Relaxed structures: Pnma CaH2(001) on P63/mmc MoTe2(0001)

1 cell of CaH2(001) on 2 of MoTe2(0001), with [010] along [11-20]; the film is strained by +4.4% and +0.1% in the plane and −0.5% along its normal. The learned potential PET-MAD placed the film on the substrate, for up to three pairs of terminations. DFT then relaxed up to 6 Å on each side of the interface, with the rest of the substrate held and the rest of the film rigid, and the same atoms of each slab alone.

The interface (12 Ca, 24 H, 8 Mo and 16 Te atoms), relaxed in r2SCAN+rVV10:
60
Lattice="3.5458 0 0 0 6.1415 0 0 0 60.48" pbc="T T F"
Te 1.768 1.024 7.255
Te 3.541 4.094 7.255
Mo 3.539 2.048 9.044
Mo 1.766 5.119 9.044
Te 1.767 1.024 10.838
Te 3.54 4.094 10.838
Te 0 2.047 14.316
Te 1.773 5.118 14.316
Mo 1.773 1.024 16.111
Mo 0 4.094 16.111
Te 0 2.047 17.907
Te 1.773 5.118 17.907
Te 1.773 1.024 21.436
Te 0 4.094 21.436
Mo 0 2.047 23.231
Mo 1.773 5.118 23.231
Te 1.773 1.024 25.027
Te 0 4.094 25.027
Te 0.008 2.056 28.513
Te 1.781 5.123 28.532
Mo 1.781 1.048 30.316
Mo 0.008 4.083 30.32
Te 0.008 2.044 32.118
Te 1.781 5.135 32.097
H 1.784 2.778 34.587
H 0.012 0.309 34.897
Ca 0.012 4.158 34.94
H 1.785 4.873 36.031
Ca 1.785 1.006 36.194
H 0.012 2.789 36.761
H 0.013 5.848 37.645
Ca 1.786 4.055 38.129
H 1.785 1.733 38.348
H 0.013 3.465 39.338
Ca 0.012 1.155 39.585
H 1.787 5.511 40.001
H 1.787 2.439 41.016
Ca 0.012 4.224 41.434
H 0.013 0.41 41.706
H 1.784 4.816 42.676
Ca 1.786 1.001 42.948
H 0.011 2.785 43.365
H 0.011 5.856 44.384
Ca 1.786 4.074 44.8
H 1.784 1.745 45.069
H 0.014 3.481 46.041
Ca 0.012 1.155 46.312
H 1.787 5.511 46.728
H 1.787 2.439 47.743
Ca 0.012 4.224 48.16
H 0.013 0.41 48.433
H 1.784 4.815 49.382
Ca 1.785 1.004 49.622
H 0.011 2.772 50.06
H 0.01 5.854 50.978
Ca 1.785 4.114 51.588
H 1.785 1.833 51.675
Ca 0.014 1.106 52.781
H 0.012 3.378 52.836
H 1.792 5.959 53.257

The strained slab of Pnma CaH2(001) alone (12 Ca and 24 H atoms), relaxed in r2SCAN+rVV10:
36
Lattice="3.5458 0 0 0 6.1415 0 0 0 32" pbc="T T F"
H 1.791 2.84 6.624
H 0.018 0.277 7.029
Ca 0.018 4.151 7.098
H 1.791 4.866 8.19
Ca 1.791 1.01 8.29
H 0.018 2.762 8.887
H 0.018 5.822 9.787
Ca 1.791 4.048 10.269
H 1.79 1.719 10.47
H 0.018 3.449 11.469
Ca 0.017 1.14 11.708
H 1.792 5.495 12.124
H 1.792 2.423 13.139
Ca 0.017 4.209 13.557
H 0.018 0.395 13.829
H 1.789 4.801 14.799
Ca 1.791 0.985 15.071
H 0.016 2.77 15.488
H 0.017 5.841 16.507
Ca 1.792 4.058 16.923
H 1.79 1.73 17.192
H 0.019 3.466 18.164
Ca 0.017 1.14 18.434
H 1.792 5.495 18.851
H 1.792 2.423 19.866
Ca 0.017 4.209 20.283
H 0.018 0.395 20.556
H 1.789 4.8 21.505
Ca 1.79 0.988 21.745
H 0.017 2.757 22.183
H 0.015 5.838 23.101
Ca 1.79 4.099 23.711
H 1.79 1.817 23.797
Ca 0.019 1.091 24.904
H 0.017 3.362 24.959
H 1.797 5.943 25.38
